Relaxed crystal structures

HgGaTeI3 (P1), relaxed in r2SCAN+rVV10:
{"group": "P1", "cell": {"a": 6.269, "b": 6.478, "c": 7.263, "alpha": 115.93, "beta": 116.35, "gamma": 87.73}, "sites": [["Hg", "1a", 0, 0, 0], ["Ga", "1a", 0.1916, 0.6599, 0.395], ["Te", "1a", 0.3362, 0.347, 0.1408], ["I", "1a", 0.0651, 0.5543, 0.641], ["I", "1a", 0.5097, 0.0434, 0.6362], ["I", "1a", 0.7844, 0.7732, 0.1427]]}

ZnGaTe2I (C2221), relaxed in r2SCAN+rVV10:
{"group": "C222_1", "cell": {"a": 17.895, "b": 5.981, "c": 5.895}, "sites": [["Ga", "4a", 0.7494, 0, 0], ["Zn", "4a", 0.4098, 0, 0], ["Te", "8c", 0.8394, 0.2274, 0.2709], ["I", "4b", 0, 0.7536, 0.25]]}

AgGaTeI2 (Cm), relaxed in r2SCAN+rVV10:
{"group": "Cm", "cell": {"a": 14.46, "b": 4.156, "c": 6.299, "beta": 116.84}, "sites": [["Ga", "2a", 0, 0, 0], ["Te", "2a", 0.5185, 0, 0.2656], ["I", "2a", 0.1488, 0, 0.876], ["Ag", "2a", 0.3373, 0, 0.2955], ["I", "2a", 0.8239, 0, 0.6059]]}

ZnGaTe2I (Cm), relaxed in r2SCAN+rVV10:
{"group": "Cm", "cell": {"a": 14.033, "b": 4.179, "c": 6.069, "beta": 115.75}, "sites": [["Ga", "2a", 0, 0, 0], ["Te", "2a", 0.5212, 0, 0.2829], ["I", "2a", 0.174, 0, 0.9277], ["Zn", "2a", 0.352, 0, 0.3634], ["Te", "2a", 0.8302, 0, 0.5951]]}

HgGaTe2I (Cm), relaxed in r2SCAN+rVV10:
{"group": "Cm", "cell": {"a": 14.448, "b": 4.266, "c": 6.235, "beta": 116.31}, "sites": [["Ga", "2a", 0, 0, 0], ["Te", "2a", 0.5314, 0, 0.2803], ["I", "2a", 0.1616, 0, 0.9141], ["Hg", "2a", 0.3717, 0, 0.4048], ["Te", "2a", 0.8236, 0, 0.6258]]}

HgGaTeSeI (Cm), relaxed in r2SCAN+rVV10:
{"group": "Cm", "cell": {"a": 14.158, "b": 4.097, "c": 6.1, "beta": 116.25}, "sites": [["Ga", "2a", 0, 0, 0], ["Se", "2a", 0.5289, 0, 0.2553], ["I", "2a", 0.1606, 0, 0.9016], ["Hg", "2a", 0.3821, 0, 0.3963], ["Te", "2a", 0.8217, 0, 0.6149]]}

CdGaTeI3 (Cm), relaxed in r2SCAN+rVV10:
{"group": "Cm", "cell": {"a": 16.974, "b": 4.144, "c": 6.374, "beta": 89.25}, "sites": [["Ga", "2a", 0, 0, 0], ["Te", "2a", 0.5002, 0, 0.2579], ["I", "2a", 0.1285, 0, 0.764], ["I", "2a", 0.8816, 0, 0.7667], ["Cd", "2a", 0.6567, 0, 0.3794], ["I", "2a", 0.2643, 0, 0.282]]}

CdGaTe2I (Cm), relaxed in r2SCAN+rVV10:
{"group": "Cm", "cell": {"a": 14.409, "b": 4.261, "c": 6.225, "beta": 116.25}, "sites": [["Ga", "2a", 0, 0, 0], ["Te", "2a", 0.5287, 0, 0.2783], ["I", "2a", 0.1634, 0, 0.9094], ["Cd", "2a", 0.354, 0, 0.366], ["Te", "2a", 0.8261, 0, 0.6217]]}

HgGaTeSeI (Cm), relaxed in r2SCAN+rVV10:
{"group": "Cm", "cell": {"a": 14.049, "b": 4.155, "c": 6.138, "beta": 117.11}, "sites": [["Ga", "2a", 0, 0, 0], ["Te", "2a", 0.5372, 0, 0.2926], ["I", "2a", 0.169, 0, 0.9224], ["Hg", "2a", 0.3745, 0, 0.4225], ["Se", "2a", 0.8348, 0, 0.6379]]}

HgGaTeSeBr (Cm), relaxed in r2SCAN+rVV10:
{"group": "Cm", "cell": {"a": 13.84, "b": 4.135, "c": 6.017, "beta": 117.6}, "sites": [["Ga", "2a", 0, 0, 0], ["Te", "2a", 0.5361, 0, 0.2982], ["Br", "2a", 0.1569, 0, 0.9271], ["Hg", "2a", 0.3691, 0, 0.4187], ["Se", "2a", 0.8282, 0, 0.636]]}

HgGaTe2Cl (Cm), relaxed in r2SCAN+rVV10:
{"group": "Cm", "cell": {"a": 14.291, "b": 4.26, "c": 5.924, "beta": 115.7}, "sites": [["Ga", "2a", 0, 0, 0], ["Te", "2a", 0.5312, 0, 0.2924], ["Cl", "2a", 0.1375, 0, 0.9159], ["Hg", "2a", 0.368, 0, 0.4129], ["Te", "2a", 0.8149, 0, 0.6342]]}

HgGaTeSeI (Cm), relaxed in r2SCAN+rVV10:
{"group": "Cm", "cell": {"a": 14.288, "b": 4.158, "c": 6.132, "beta": 116.99}, "sites": [["Ga", "2a", 0, 0, 0], ["Te", "2a", 0.5098, 0, 0.283], ["Se", "2a", 0.1192, 0, 0.8379], ["Hg", "2a", 0.3032, 0, 0.159], ["I", "2a", 0.8163, 0, 0.6023]]}
